Relaxed structures from a DFT study of Al(dmap)(CH3)2 adsorbed on Al/Ni-terminated NiAl(110)

They can include metastable forms and reference structures, such as a clean host or a free molecule. Learned potentials proposed many of the starting structures, and made any amorphous part.

A slab (Al57C7H18NNi56O), relaxed in rev-vdW-DF2 with the first 56 atoms held:
140
Lattice="14.112 0 0 -4.704 11.6418 0 0 0 25" pbc="T T F"
Ni 0 0 6
Ni 7.056 0 6
Al 4.704 0.832 6
Al 11.76 0.832 6
Ni 2.352 1.663 6
Ni 9.408 1.663 6
Al 0 2.495 6
Al 7.056 2.495 6
Ni 4.704 3.326 6
Ni 11.76 3.326 6
Al 2.352 4.158 6
Al 9.408 4.158 6
Ni 0 4.989 6
Ni 7.056 4.989 6
Al -2.352 5.821 6
Al 4.704 5.821 6
Ni 2.352 6.652 6
Ni 9.408 6.652 6
Al 0 7.484 6
Al 7.056 7.484 6
Ni -2.352 8.316 6
Ni 4.704 8.316 6
Al 2.352 9.147 6
Al 9.408 9.147 6
Ni 0 9.979 6
Ni 7.056 9.979 6
Al -2.352 10.81 6
Al 4.704 10.81 6
Ni 3.528 0 8.037
Ni 10.584 0 8.037
Al 1.176 0.832 8.037
Al 8.232 0.832 8.037
Ni 5.88 1.663 8.037
Ni 12.936 1.663 8.037
Al 3.528 2.495 8.037
Al 10.584 2.495 8.037
Ni 1.176 3.326 8.037
Ni 8.232 3.326 8.037
Al -1.176 4.158 8.037
Al 5.88 4.158 8.037
Ni 3.528 4.989 8.037
Ni 10.584 4.989 8.037
Al 1.176 5.821 8.037
Al 8.232 5.821 8.037
Ni -1.176 6.652 8.037
Ni 5.88 6.652 8.037
Al 3.528 7.484 8.037
Al 10.584 7.484 8.037
Ni 1.176 8.316 8.037
Ni 8.232 8.316 8.037
Al -1.176 9.147 8.037
Al 5.88 9.147 8.037
Ni -3.528 9.979 8.037
Ni 3.528 9.979 8.037
Al 1.176 10.81 8.037
Al 8.232 10.81 8.037
Ni 2.356 1.665 10.039
Ni 9.402 1.658 10.032
Ni 4.706 3.328 10.044
Ni 11.763 3.33 10.034
Ni 0.003 4.991 10.042
Ni 7.053 4.988 10.043
Ni 9.404 6.647 10.031
Ni 2.351 6.652 10.044
Ni -2.347 8.32 10.033
Ni 4.701 8.316 10.04
Ni 0.002 9.981 10.045
Ni 2.35 11.641 10.046
Al 4.705 0.833 10.077
Al 11.759 0.83 10.07
Al 0.006 2.494 10.064
Al 7.054 2.493 10.075
Al 2.353 4.158 10.076
Al 9.406 4.155 10.071
Al -2.351 5.824 10.072
Al 4.702 5.822 10.075
Al 0.002 7.485 10.075
Al 7.049 7.484 10.063
Al 2.351 9.147 10.075
Al 9.408 9.147 10.07
Ni 7.07 9.988 10.069
Al -2.35 10.817 10.066
Al 4.703 10.806 10.069
Ni 9.391 11.629 10.073
Ni 10.591 0.003 11.986
Ni 5.882 1.665 12.003
Ni 12.935 1.663 11.975
Ni 1.171 3.328 11.999
Ni 8.231 3.326 11.997
Ni 3.528 4.99 12.001
Ni 10.584 4.987 11.991
Ni -1.175 6.654 11.998
Ni 5.884 6.655 11.997
Ni 1.175 8.315 12.002
Ni 8.228 8.317 11.972
Ni -3.532 9.981 11.978
Ni 3.525 9.982 11.999
Ni -1.176 11.639 12.001
Al 1.183 0.839 12.168
Al 8.238 0.832 12.195
Al 3.527 2.495 12.196
Al 10.581 2.49 12.164
Al -1.175 4.16 12.18
Al 5.879 4.16 12.197
Al 1.177 5.822 12.197
Al 8.234 5.821 12.183
Al 3.529 7.486 12.198
Al 10.585 7.483 12.165
Al -1.18 9.146 12.19
Al 5.871 9.148 12.179
Al 1.175 10.811 12.198
Al 8.216 10.821 12.498
H 10.096 9.867 14.362
O 8.266 10.833 14.429
H 8.474 8.117 14.649
H 10.672 2.303 14.951
H 12.411 2.651 14.966
C 9.291 10.046 15.108
C 11.617 2.087 15.479
C 8.753 8.695 15.546
H 4.879 10.759 15.532
Al 11.899 0.145 15.613
H 1.039 0.105 15.655
H 9.533 8.133 16.084
H 7.857 8.769 16.174
C -4.232 10.958 16.174
C 5.68 10.732 16.291
H 0.119 1.948 16.544
H 11.5 2.516 16.492
H 5.87 9.668 16.499
H -3.54 10.418 16.842
N 8.808 11.638 16.97
H 5.253 11.178 17.206
C -0.105 1.323 17.417
H 8.112 9.846 17.885
H 0.807 1.2 18.026
H 13.235 1.818 18.018
C 8.442 10.848 18.172
H 7.62 11.35 18.698
H 9.31 10.766 18.849

A slab (Al57C7H18NNi56O), relaxed in rev-vdW-DF2 with the first 56 atoms held:
140
Lattice="14.112 0 0 -4.704 11.6418 0 0 0 25" pbc="T T F"
Ni 0 0 6
Ni 7.056 0 6
Al 4.704 0.832 6
Al 11.76 0.832 6
Ni 2.352 1.663 6
Ni 9.408 1.663 6
Al 0 2.495 6
Al 7.056 2.495 6
Ni 4.704 3.326 6
Ni 11.76 3.326 6
Al 2.352 4.158 6
Al 9.408 4.158 6
Ni 0 4.989 6
Ni 7.056 4.989 6
Al -2.352 5.821 6
Al 4.704 5.821 6
Ni 2.352 6.652 6
Ni 9.408 6.652 6
Al 0 7.484 6
Al 7.056 7.484 6
Ni -2.352 8.316 6
Ni 4.704 8.316 6
Al 2.352 9.147 6
Al 9.408 9.147 6
Ni 0 9.979 6
Ni 7.056 9.979 6
Al -2.352 10.81 6
Al 4.704 10.81 6
Ni 3.528 0 8.037
Ni 10.584 0 8.037
Al 1.176 0.832 8.037
Al 8.232 0.832 8.037
Ni 5.88 1.663 8.037
Ni 12.936 1.663 8.037
Al 3.528 2.495 8.037
Al 10.584 2.495 8.037
Ni 1.176 3.326 8.037
Ni 8.232 3.326 8.037
Al -1.176 4.158 8.037
Al 5.88 4.158 8.037
Ni 3.528 4.989 8.037
Ni 10.584 4.989 8.037
Al 1.176 5.821 8.037
Al 8.232 5.821 8.037
Ni -1.176 6.652 8.037
Ni 5.88 6.652 8.037
Al 3.528 7.484 8.037
Al 10.584 7.484 8.037
Ni 1.176 8.316 8.037
Ni 8.232 8.316 8.037
Al -1.176 9.147 8.037
Al 5.88 9.147 8.037
Ni -3.528 9.979 8.037
Ni 3.528 9.979 8.037
Al 1.176 10.81 8.037
Al 8.232 10.81 8.037
Ni 7.061 0.002 10.037
Ni 2.35 1.663 10.033
Ni 9.406 1.663 10.045
Ni 4.708 3.33 10.036
Ni 11.756 3.328 10.037
Ni 7.055 4.992 10.046
Ni 9.409 6.652 10.046
Ni -2.356 8.313 10.036
Ni 4.708 8.316 10.036
Ni 0 9.976 10.037
Ni 7.058 9.98 10.045
Ni 9.404 11.641 10.039
Al 4.704 0.834 10.071
Al 11.757 0.833 10.074
Al -0.005 2.498 10.067
Al 7.057 2.496 10.075
Al 2.355 4.16 10.069
Al 9.406 4.158 10.076
Ni 0.017 5.001 10.068
Al -2.348 5.821 10.076
Al 4.703 5.824 10.07
Ni 2.335 6.639 10.059
Al -0.003 7.479 10.066
Al 7.057 7.485 10.078
Al 2.354 9.143 10.069
Al 9.407 9.146 10.075
Al -2.354 10.809 10.072
Al 4.707 10.811 10.072
Ni 3.528 -0.001 11.994
Ni 10.583 0.001 12
Ni 5.88 1.664 11.997
Ni 12.938 1.667 11.992
Ni 8.228 3.326 12.001
Ni 1.18 3.351 11.979
Ni 3.51 4.989 11.988
Ni 10.579 4.994 11.999
Ni 5.878 6.65 12.002
Ni -1.145 6.662 12.001
Ni 1.156 8.289 11.981
Ni 8.235 8.319 12.003
Ni -3.53 9.979 11.998
Ni 3.527 9.982 11.992
Al 1.176 0.834 12.17
Al 8.232 0.832 12.198
Al 3.53 2.497 12.177
Al 10.585 2.498 12.197
Al -1.187 4.165 12.166
Al 5.87 4.159 12.193
Al 8.23 5.822 12.198
Al 3.528 7.487 12.151
Al 10.594 7.483 12.195
Al -1.183 9.144 12.179
Al 5.878 9.146 12.195
Al 1.177 10.812 12.158
Al 8.231 10.814 12.197
Al 1.181 5.833 12.589
H 1.012 3.134 14.356
O 1.209 5.903 14.527
H 2.871 4.705 14.79
H 1.796 9.559 14.757
H 0.046 9.799 14.919
H 3.59 6.949 15.134
C 1.904 4.873 15.302
C 0.914 9.277 15.35
C 1.117 3.579 15.359
Al 0.604 7.342 15.555
H -1.87 6.771 15.748
H 0.109 3.753 15.767
H 1.643 2.848 15.995
H 3.519 8.418 16.143
C 3.498 7.322 16.164
H 1.047 9.691 16.37
C -1.043 6.789 16.479
C 2.134 5.386 16.734
N 2.219 6.862 16.76
H 4.35 6.945 16.756
H -1.014 5.783 16.929
H 3.047 4.929 17.158
H -1.342 7.5 17.269
H 1.281 5.102 17.369
C 2.094 7.368 18.142
H 2.145 8.464 18.13
H 1.127 7.058 18.559
H 2.909 6.978 18.775

A slab (Al57C7H18NNi56O), relaxed in rev-vdW-DF2 with the first 56 atoms held:
140
Lattice="14.112 0 0 -4.704 11.6418 0 0 0 25" pbc="T T F"
Ni 0 0 6
Ni 7.056 0 6
Al 4.704 0.832 6
Al 11.76 0.832 6
Ni 2.352 1.663 6
Ni 9.408 1.663 6
Al 0 2.495 6
Al 7.056 2.495 6
Ni 4.704 3.326 6
Ni 11.76 3.326 6
Al 2.352 4.158 6
Al 9.408 4.158 6
Ni 0 4.989 6
Ni 7.056 4.989 6
Al -2.352 5.821 6
Al 4.704 5.821 6
Ni 2.352 6.652 6
Ni 9.408 6.652 6
Al 0 7.484 6
Al 7.056 7.484 6
Ni -2.352 8.316 6
Ni 4.704 8.316 6
Al 2.352 9.147 6
Al 9.408 9.147 6
Ni 0 9.979 6
Ni 7.056 9.979 6
Al -2.352 10.81 6
Al 4.704 10.81 6
Ni 3.528 0 8.037
Ni 10.584 0 8.037
Al 1.176 0.832 8.037
Al 8.232 0.832 8.037
Ni 5.88 1.663 8.037
Ni 12.936 1.663 8.037
Al 3.528 2.495 8.037
Al 10.584 2.495 8.037
Ni 1.176 3.326 8.037
Ni 8.232 3.326 8.037
Al -1.176 4.158 8.037
Al 5.88 4.158 8.037
Ni 3.528 4.989 8.037
Ni 10.584 4.989 8.037
Al 1.176 5.821 8.037
Al 8.232 5.821 8.037
Ni -1.176 6.652 8.037
Ni 5.88 6.652 8.037
Al 3.528 7.484 8.037
Al 10.584 7.484 8.037
Ni 1.176 8.316 8.037
Ni 8.232 8.316 8.037
Al -1.176 9.147 8.037
Al 5.88 9.147 8.037
Ni -3.528 9.979 8.037
Ni 3.528 9.979 8.037
Al 1.176 10.81 8.037
Al 8.232 10.81 8.037
Ni 7.054 0 10.041
Ni 2.357 1.668 10.032
Ni 9.408 1.663 10.037
Ni 4.707 3.329 10.044
Ni 11.761 3.33 10.039
Ni 0 4.988 10.045
Ni 7.055 4.99 10.046
Ni 9.405 6.645 10.034
Ni 2.35 6.651 10.042
Ni -2.349 8.317 10.034
Ni 4.7 8.315 10.036
Ni 0.001 9.98 10.043
Al 4.706 0.834 10.075
Al 11.76 0.834 10.072
Al 0.002 2.493 10.067
Al 7.056 2.495 10.076
Al 2.354 4.159 10.074
Al 9.408 4.155 10.077
Al -2.352 5.822 10.076
Al 4.703 5.821 10.076
Al 0 7.483 10.075
Al 7.052 7.483 10.064
Al 2.348 9.145 10.069
Al 9.407 9.142 10.072
Ni 7.075 9.99 10.064
Al -2.35 10.815 10.062
Al 4.705 10.81 10.066
Ni 9.387 11.626 10.073
Ni 10.597 0.001 11.985
Ni 5.882 1.665 12.001
Ni 12.934 1.656 11.985
Ni 1.173 3.331 11.995
Ni 8.234 3.329 12.002
Ni 3.528 4.989 12.001
Ni 10.584 4.985 12.001
Ni -1.177 6.651 12
Ni 5.885 6.655 12
Ni 1.177 8.316 11.999
Ni 8.228 8.313 11.98
Ni -3.53 9.983 11.974
Ni 3.518 9.979 11.983
Ni -1.175 11.639 11.994
Al 1.185 0.844 12.141
Al 5.877 9.146 12.148
Al 8.238 0.834 12.184
Al 3.527 2.494 12.195
Al 10.586 2.487 12.204
Al -1.178 4.152 12.195
Al 5.88 4.159 12.197
Al 1.176 5.823 12.197
Al 8.235 5.825 12.196
Al 3.528 7.482 12.19
Al 10.58 7.484 12.177
Al -1.179 9.146 12.187
Al 1.174 10.812 12.197
Al 8.214 10.812 12.505
H -3.881 10.074 14.257
O 8.277 10.748 14.43
H 5.1 8.97 14.921
H 4.445 10.611 14.898
H 0.972 0.733 15.042
C 9.539 10.392 15.071
H 9.057 8.329 15.188
C 5.139 9.944 15.432
Al 6.896 10.791 15.674
H 6.99 7.718 15.766
C -3.947 11.583 15.777
C 9.245 9.151 15.898
H 11.946 1.672 15.967
H -2.992 11.281 16.235
H 4.717 9.793 16.446
H 0.108 0.38 16.545
H 10.094 8.867 16.543
C 11.585 0.871 16.635
N 7.999 9.328 16.717
C 7.27 8.033 16.779
H 10.553 1.135 16.917
H 7.912 7.262 17.237
H 6.36 8.153 17.379
H 12.19 0.931 17.554
C 8.323 9.755 18.1
H 8.928 10.666 18.084
H 8.881 8.958 18.62
H 7.393 9.959 18.646

A slab (Al57C7H18NNi56O), relaxed in rev-vdW-DF2 with the first 56 atoms held:
140
Lattice="14.112 0 0 -4.704 11.6418 0 0 0 25" pbc="T T F"
Ni 0 0 6
Ni 7.056 0 6
Al 4.704 0.832 6
Al 11.76 0.832 6
Ni 2.352 1.663 6
Ni 9.408 1.663 6
Al 0 2.495 6
Al 7.056 2.495 6
Ni 4.704 3.326 6
Ni 11.76 3.326 6
Al 2.352 4.158 6
Al 9.408 4.158 6
Ni 0 4.989 6
Ni 7.056 4.989 6
Al -2.352 5.821 6
Al 4.704 5.821 6
Ni 2.352 6.652 6
Ni 9.408 6.652 6
Al 0 7.484 6
Al 7.056 7.484 6
Ni -2.352 8.316 6
Ni 4.704 8.316 6
Al 2.352 9.147 6
Al 9.408 9.147 6
Ni 0 9.979 6
Ni 7.056 9.979 6
Al -2.352 10.81 6
Al 4.704 10.81 6
Ni 3.528 0 8.037
Ni 10.584 0 8.037
Al 1.176 0.832 8.037
Al 8.232 0.832 8.037
Ni 5.88 1.663 8.037
Ni 12.936 1.663 8.037
Al 3.528 2.495 8.037
Al 10.584 2.495 8.037
Ni 1.176 3.326 8.037
Ni 8.232 3.326 8.037
Al -1.176 4.158 8.037
Al 5.88 4.158 8.037
Ni 3.528 4.989 8.037
Ni 10.584 4.989 8.037
Al 1.176 5.821 8.037
Al 8.232 5.821 8.037
Ni -1.176 6.652 8.037
Ni 5.88 6.652 8.037
Al 3.528 7.484 8.037
Al 10.584 7.484 8.037
Ni 1.176 8.316 8.037
Ni 8.232 8.316 8.037
Al -1.176 9.147 8.037
Al 5.88 9.147 8.037
Ni -3.528 9.979 8.037
Ni 3.528 9.979 8.037
Al 1.176 10.81 8.037
Al 8.232 10.81 8.037
Ni -0.001 0 10.044
Ni 7.057 -0.001 10.046
Ni 2.347 1.66 10.034
Ni 9.406 1.662 10.044
Ni 4.71 3.328 10.031
Ni 11.756 3.324 10.038
Ni 7.058 4.991 10.043
Ni 9.404 6.651 10.041
Ni -2.357 8.314 10.033
Ni 4.704 8.317 10.04
Ni 0.007 9.982 10.033
Ni 7.056 9.98 10.044
Al 4.705 0.833 10.073
Al 11.759 0.832 10.076
Al -0.007 2.495 10.065
Al 7.058 2.494 10.075
Al 2.353 4.158 10.07
Al 9.407 4.157 10.076
Ni 0.018 5 10.073
Al 4.706 5.827 10.064
Al 11.758 5.816 10.065
Ni 2.338 6.642 10.069
Al 0.001 7.484 10.07
Al 7.055 7.486 10.075
Al 2.356 9.146 10.069
Al 9.405 9.147 10.073
Al -2.352 10.81 10.072
Al 4.705 10.811 10.075
Ni 3.528 -0.001 11.997
Ni 10.584 0 12.002
Ni 5.881 1.66 11.999
Ni 12.941 1.663 12.001
Ni 1.175 3.33 11.976
Ni 8.232 3.326 12.002
Ni 3.528 4.994 11.973
Ni 10.583 4.995 12
Ni 5.877 6.649 11.997
Ni -1.177 6.653 11.975
Ni 1.17 8.308 11.987
Ni 8.229 8.318 12
Ni -3.526 9.98 11.994
Ni 3.525 9.981 11.999
Al 1.179 0.834 12.19
Al 8.233 0.832 12.198
Al 3.529 2.494 12.165
Al 10.585 2.496 12.195
Al -1.187 4.154 12.165
Al 5.878 4.156 12.183
Al 8.23 5.822 12.197
Al 3.53 7.491 12.181
Al 10.58 7.486 12.18
Al -1.172 9.147 12.164
Al 5.878 9.146 12.198
Al 1.174 10.803 12.195
Al 8.232 10.81 12.197
Al 1.171 5.839 12.5
H 1.433 3.734 14.334
O 1.136 5.781 14.43
H 3.618 4.677 14.686
H -1.938 7.485 14.949
H -1.007 8.994 14.957
C 1.518 4.54 15.097
C -1.139 8.03 15.476
H -0.483 4.009 15.585
C 2.961 4.583 15.566
Al 0.58 7.089 15.63
H 2.352 8.901 15.605
H 3.219 3.646 16.085
C 0.437 4.272 16.132
H 3.177 5.434 16.225
H -1.931 5.488 16.449
C 2.078 8.136 16.353
H -1.514 8.28 16.486
H 3.004 7.587 16.584
H 0.698 3.427 16.793
N 0.135 5.496 16.942
C -1.295 5.472 17.343
H 1.784 8.688 17.263
H -1.509 4.562 17.928
H 2.027 5.522 17.917
H -1.52 6.355 17.953
C 0.964 5.549 18.172
H 0.756 6.484 18.708
H 0.724 4.693 18.826

A slab (Al57C7H18NNi56O), relaxed in rev-vdW-DF2 with the first 56 atoms held:
140
Lattice="14.112 0 0 -4.704 11.6418 0 0 0 25" pbc="T T F"
Ni 0 0 6
Ni 7.056 0 6
Al 4.704 0.832 6
Al 11.76 0.832 6
Ni 2.352 1.663 6
Ni 9.408 1.663 6
Al 0 2.495 6
Al 7.056 2.495 6
Ni 4.704 3.326 6
Ni 11.76 3.326 6
Al 2.352 4.158 6
Al 9.408 4.158 6
Ni 0 4.989 6
Ni 7.056 4.989 6
Al -2.352 5.821 6
Al 4.704 5.821 6
Ni 2.352 6.652 6
Ni 9.408 6.652 6
Al 0 7.484 6
Al 7.056 7.484 6
Ni -2.352 8.316 6
Ni 4.704 8.316 6
Al 2.352 9.147 6
Al 9.408 9.147 6
Ni 0 9.979 6
Ni 7.056 9.979 6
Al -2.352 10.81 6
Al 4.704 10.81 6
Ni 3.528 0 8.037
Ni 10.584 0 8.037
Al 1.176 0.832 8.037
Al 8.232 0.832 8.037
Ni 5.88 1.663 8.037
Ni 12.936 1.663 8.037
Al 3.528 2.495 8.037
Al 10.584 2.495 8.037
Ni 1.176 3.326 8.037
Ni 8.232 3.326 8.037
Al -1.176 4.158 8.037
Al 5.88 4.158 8.037
Ni 3.528 4.989 8.037
Ni 10.584 4.989 8.037
Al 1.176 5.821 8.037
Al 8.232 5.821 8.037
Ni -1.176 6.652 8.037
Ni 5.88 6.652 8.037
Al 3.528 7.484 8.037
Al 10.584 7.484 8.037
Ni 1.176 8.316 8.037
Ni 8.232 8.316 8.037
Al -1.176 9.147 8.037
Al 5.88 9.147 8.037
Ni -3.528 9.979 8.037
Ni 3.528 9.979 8.037
Al 1.176 10.81 8.037
Al 8.232 10.81 8.037
Ni 0.009 0.003 10.032
Al 11.781 0.845 10.029
Ni 2.35 1.666 10.046
Ni 4.702 3.329 10.042
Ni 11.761 3.341 10.042
Ni -0.001 4.99 10.043
Ni 2.35 6.644 10.041
Ni 9.407 6.654 10.047
Ni -2.358 8.32 10.044
Ni 4.712 8.317 10.046
Al 2.331 9.133 10.036
Ni -0.011 9.976 10.033
Ni 7.048 9.966 10.045
Ni 7.064 0.007 10.078
Al 4.696 0.829 10.062
Ni 9.401 1.656 10.067
Al 0.003 2.5 10.072
Al 7.059 2.497 10.083
Al 2.351 4.157 10.073
Al 9.412 4.161 10.074
Ni 7.072 4.978 10.058
Al -2.35 5.831 10.069
Al 4.712 5.823 10.08
Al -0.006 7.481 10.073
Al 7.052 7.484 10.067
Al 9.404 9.146 10.077
Al -2.354 10.812 10.071
Al 4.706 10.801 10.083
Ni 10.653 0.024 11.917
Ni 3.479 9.924 11.935
Ni 3.516 0.009 11.996
Ni 5.848 1.663 11.973
Ni 12.925 1.669 11.986
Ni 1.171 3.329 11.998
Ni 8.24 3.331 12.049
Ni 3.53 4.984 11.998
Ni 10.596 5.021 11.992
Ni -1.182 6.657 12.003
Ni 5.895 6.703 12.007
Ni 1.174 8.311 11.989
Ni 8.181 8.316 11.996
Ni -3.524 9.985 11.996
Al 8.25 10.816 12.142
Al 1.167 0.838 12.201
Al 3.519 2.499 12.201
Al 10.588 2.521 12.158
Al -1.172 4.165 12.201
Al 5.886 4.175 12.188
Al 1.173 5.821 12.199
Al 8.227 5.826 12.203
Al 3.526 7.467 12.163
Al 10.567 7.502 12.195
Al -1.18 9.149 12.197
Al 1.14 10.799 12.16
Al 8.238 0.804 12.279
Al 5.843 9.206 12.514
O 8.368 0.801 14.146
H 3.402 10.424 14.264
Al 8.485 2.658 14.525
H 5.935 11.602 14.541
N 5.762 9.52 14.755
H 7.543 8.38 14.924
H 7.788 10.147 14.882
C 3.83 11.223 14.909
H 11.111 2.44 14.993
H 3.881 8.552 15.019
H 5.306 7.491 15.105
C 5.323 10.906 15.138
H 5.977 2.788 15.207
C 7.143 9.345 15.266
C 10.23 2.926 15.445
C 4.915 8.48 15.382
H 10.466 4.001 15.522
H 6.76 4.362 15.461
C 6.905 3.272 15.551
H 1.968 11.537 15.959
H 5.581 11.059 16.203
C 3.021 11.322 16.19
H 7.144 9.382 16.37
H 10.141 2.537 16.478
H 4.928 8.584 16.482
H 7.028 3.049 16.626
H 8.113 0.483 16.836
H 3.071 10.378 16.752
